Relaxed structures: R-3m RbLaSe2(0001) on P-3m1 Pr2O3(01-11)

6 cells of RbLaSe2(0001) on 4 of Pr2O3(01-11), with [1-100] along [2-1-10]; the film is strained by +3.6% and +0.9% in the plane and −1.8% along its normal. The learned potential PET-MAD placed the film on the substrate, for up to three pairs of terminations. DFT then relaxed up to 6 Å on each side of the interface, with the rest of the substrate held and the rest of the film rigid, and the same atoms of each slab alone.

The interface (18 La, 84 O, 56 Pr, 18 Rb and 36 Se atoms), relaxed in r2SCAN+rVV10:
212
Lattice="-7.7636 0 0 0 -13.8092 0 0 0 57.6" pbc="T T F"
O -5.823 -7.894 6.538
O -1.941 -7.894 6.538
O -3.882 -0.989 6.538
O 0 -0.989 6.538
Pr -3.885 -9.043 7.153
Pr -0.003 -9.043 7.153
Pr -5.825 -2.139 7.153
Pr -1.944 -2.139 7.153
O -5.821 -11.008 7.565
O -1.939 -11.008 7.565
O -7.762 -4.103 7.565
O -3.88 -4.103 7.565
Pr -3.883 -12.777 7.692
Pr -0.001 -12.777 7.692
Pr -5.824 -5.872 7.692
Pr -1.942 -5.872 7.692
O -7.762 -6.98 8.371
O -3.881 -6.98 8.371
O -5.822 -0.076 8.371
O -1.94 -0.076 8.371
O -3.881 -9.526 9.433
O 0.001 -9.526 9.433
O -5.822 -2.621 9.433
O -1.94 -2.621 9.433
Pr -5.824 -10.693 10.086
Pr -1.942 -10.693 10.086
Pr -3.883 -3.788 10.086
Pr -0.001 -3.788 10.086
O -3.882 -12.529 10.283
O 0 -12.529 10.283
O -5.823 -5.624 10.283
O -1.941 -5.624 10.283
Pr -3.881 -7.446 10.652
Pr 0 -7.446 10.652
Pr -5.822 -0.542 10.652
Pr -1.94 -0.542 10.652
O -5.821 -8.579 11.311
O -1.939 -8.579 11.311
O -7.762 -1.675 11.311
O -3.88 -1.675 11.311
O -5.823 -11.21 12.438
O -1.941 -11.21 12.438
O -3.882 -4.305 12.438
O 0 -4.305 12.438
Pr -3.882 -12.322 13.101
Pr 0 -12.322 13.101
Pr -5.823 -5.418 13.101
Pr -1.941 -5.418 13.101
O -3.882 -7.262 13.355
O 0 -7.262 13.355
O -5.823 -0.358 13.355
O -1.941 -0.358 13.355
Pr -5.823 -9.107 13.61
Pr -1.941 -9.107 13.61
Pr -3.882 -2.202 13.61
Pr 0 -2.202 13.61
O -3.882 -10.219 14.273
O 0 -10.219 14.273
O -5.823 -3.315 14.273
O -1.941 -3.315 14.273
O -3.882 -12.846 15.374
O 0 -12.846 15.374
O -5.823 -5.942 15.374
O -1.941 -5.942 15.374
Pr -3.882 -7.054 16.037
Pr 0 -7.054 16.037
Pr -5.823 -0.15 16.037
Pr -1.941 -0.15 16.037
O -5.823 -8.899 16.292
O -1.941 -8.899 16.292
O -3.882 -1.994 16.292
O 0 -1.994 16.292
Pr -3.882 -10.743 16.546
Pr 0 -10.743 16.546
Pr -5.823 -3.839 16.546
Pr -1.941 -3.839 16.546
O -5.823 -11.856 17.209
O -1.941 -11.856 17.209
O -3.882 -4.952 17.209
O 0 -4.952 17.209
O -3.882 -7.579 18.311
O 0 -7.579 18.311
O -5.823 -0.674 18.311
O -1.941 -0.674 18.311
Pr -5.823 -8.691 18.973
Pr -1.941 -8.691 18.973
Pr -3.882 -1.787 18.973
Pr 0 -1.787 18.973
O -3.882 -10.536 19.228
O 0 -10.536 19.228
O -5.823 -3.631 19.228
O -1.941 -3.631 19.228
Pr -5.823 -12.38 19.483
Pr -1.941 -12.38 19.483
Pr -3.882 -5.476 19.483
Pr 0 -5.476 19.483
O -3.882 -13.493 20.145
O 0 -13.493 20.145
O -5.823 -6.588 20.145
O -1.941 -6.588 20.145
O -5.845 -9.245 21.24
O -1.926 -9.249 21.24
O -3.878 -2.332 21.236
O -0.011 -2.34 21.237
Pr -3.886 -10.352 21.885
Pr -0.004 -10.356 21.944
Pr -5.827 -3.443 21.883
Pr -1.944 -3.444 21.908
O -3.877 -5.266 22.24
O -0.007 -5.308 22.237
O -5.846 -12.186 22.258
O -1.942 -12.2 22.252
Pr -5.848 -7.145 22.454
Pr -1.922 -7.149 22.454
Pr -3.881 -0.235 22.458
Pr -0.017 -0.239 22.462
O -3.889 -8.279 23.043
O -5.821 -1.38 23.076
O -1.96 -1.38 23.133
O -7.762 -8.287 23.178
O -3.893 -10.868 24.132
O -5.844 -3.966 24.13
O -0.032 -10.867 24.208
O -1.922 -3.956 24.161
Pr -5.835 -11.982 24.825
Pr -3.881 -5.062 24.762
Pr -0.002 -5.082 24.846
O -7.745 -13.748 24.939
Pr -1.973 -11.976 24.855
O -2.015 -6.817 24.946
O -3.925 -13.711 25.026
O -5.739 -6.797 24.981
Pr -3.897 -8.779 25.282
Pr -5.855 -1.934 25.318
Pr -1.92 -1.948 25.392
Pr -0.033 -8.87 25.454
O -5.806 -9.944 26.002
O -2.011 -9.946 26.006
O -7.754 -3.063 25.962
O -3.904 -3.048 26.037
Rb -4.452 -5.468 28.43
Rb -4.336 -10.327 28.489
Rb -4.353 -1.076 28.504
Se -5.671 -7.915 30.306
Se -5.68 -12.568 30.385
Se -1.821 -5.623 30.382
Se -5.694 -3.308 30.428
Se -1.807 -1.024 30.41
Se -1.798 -10.245 30.464
La -6.989 -10.229 31.925
La -7.008 -5.638 31.923
La -3.057 -12.532 32.008
La -3.065 -7.927 31.958
La -3.062 -3.339 32.002
La -6.998 -1.026 31.963
Se -0.459 -12.53 33.539
Se -4.393 -10.224 33.52
Se -0.464 -7.928 33.513
Se -4.395 -5.64 33.518
Se -0.473 -3.34 33.536
Se -4.381 -1.03 33.541
Rb -5.64 -12.536 35.831
Rb -1.758 -10.234 35.831
Rb -5.64 -7.933 35.831
Rb -1.758 -5.631 35.831
Rb -5.64 -3.33 35.831
Rb -1.758 -1.028 35.831
Se -3.058 -12.539 38.133
Se -6.94 -10.237 38.133
Se -3.058 -7.936 38.133
Se -6.94 -5.634 38.133
Se -3.058 -3.333 38.133
Se -6.94 -1.031 38.133
La -0.464 -12.537 39.7
La -4.346 -10.235 39.7
La -0.464 -7.934 39.7
La -4.346 -5.632 39.7
La -0.464 -3.331 39.7
La -4.346 -1.029 39.7
Se -5.632 -12.536 41.271
Se -1.751 -10.234 41.271
Se -5.632 -7.933 41.271
Se -1.751 -5.631 41.271
Se -5.632 -3.33 41.271
Se -1.751 -1.028 41.271
Rb -3.052 -12.536 43.572
Rb -6.934 -10.234 43.572
Rb -3.052 -7.933 43.572
Rb -6.934 -5.631 43.572
Rb -3.052 -3.33 43.572
Rb -6.934 -1.028 43.572
Se -0.47 -12.539 45.873
Se -4.352 -10.237 45.873
Se -0.47 -7.936 45.873
Se -4.352 -5.634 45.873
Se -0.47 -3.333 45.873
Se -4.352 -1.031 45.873
La -5.663 -12.536 47.414
La -5.663 -7.933 47.414
La -5.663 -3.33 47.414
La -1.725 -10.237 47.452
La -1.725 -5.634 47.452
La -1.725 -1.031 47.452
Se -3.046 -12.534 49.013
Se -6.91 -10.233 48.968
Se -3.046 -7.931 49.013
Se -6.91 -5.63 48.968
Se -3.046 -3.328 49.013
Se -6.91 -1.027 48.968
Rb -4.339 -10.233 50.969
Rb -4.339 -5.63 50.969
Rb -4.339 -1.027 50.969

The strained slab of R-3m RbLaSe2(0001) alone (18 La, 18 Rb and 36 Se atoms), relaxed in r2SCAN+rVV10:
72
Lattice="-7.7636 0 0 0 -13.8092 0 0 0 35.84" pbc="T T F"
Rb -4.458 -10.248 6.659
Rb -4.46 -5.646 6.659
Rb -4.459 -1.042 6.659
Se -5.742 -12.549 8.588
Se -5.742 -7.947 8.589
Se -5.742 -3.343 8.588
Se -1.909 -10.247 8.662
Se -1.909 -5.645 8.661
Se -1.909 -1.041 8.661
La -3.142 -12.549 10.224
La -7.075 -10.248 10.153
La -3.141 -7.946 10.224
La -7.076 -5.645 10.153
La -3.142 -3.343 10.223
La -7.076 -1.042 10.153
Se -0.533 -12.55 11.746
Se -0.533 -7.946 11.746
Se -0.533 -3.343 11.745
Se -4.477 -10.248 11.754
Se -4.477 -5.644 11.753
Se -4.477 -1.042 11.753
Rb -5.718 -12.549 14.043
Rb -1.836 -10.248 14.043
Rb -5.718 -7.946 14.043
Rb -1.836 -5.645 14.043
Rb -5.718 -3.343 14.043
Rb -1.836 -1.042 14.043
Se -3.137 -12.552 16.344
Se -7.019 -10.251 16.344
Se -3.137 -7.949 16.344
Se -7.019 -5.648 16.344
Se -3.137 -3.346 16.344
Se -7.019 -1.045 16.344
La -0.542 -12.55 17.911
La -4.424 -10.249 17.911
La -0.542 -7.947 17.911
La -4.424 -5.646 17.911
La -0.542 -3.344 17.911
La -4.424 -1.043 17.911
Se -5.711 -12.549 19.483
Se -1.829 -10.248 19.483
Se -5.711 -7.946 19.483
Se -1.829 -5.645 19.483
Se -5.711 -3.343 19.483
Se -1.829 -1.042 19.483
Rb -3.13 -12.549 21.783
Rb -7.012 -10.248 21.783
Rb -3.13 -7.946 21.783
Rb -7.012 -5.645 21.783
Rb -3.13 -3.343 21.783
Rb -7.012 -1.042 21.783
Se -0.549 -12.552 24.085
Se -4.431 -10.251 24.085
Se -0.549 -7.949 24.085
Se -4.431 -5.648 24.085
Se -0.549 -3.346 24.085
Se -4.431 -1.045 24.085
La -5.741 -12.55 25.625
La -5.741 -7.947 25.625
La -5.741 -3.344 25.625
La -1.803 -10.251 25.664
La -1.803 -5.648 25.664
La -1.803 -1.045 25.664
Se -3.124 -12.547 27.224
Se -6.989 -10.247 27.179
Se -3.124 -7.944 27.224
Se -6.989 -5.644 27.179
Se -3.124 -3.341 27.224
Se -6.989 -1.041 27.179
Rb -4.418 -10.246 29.18
Rb -4.418 -5.643 29.18
Rb -4.418 -1.04 29.18
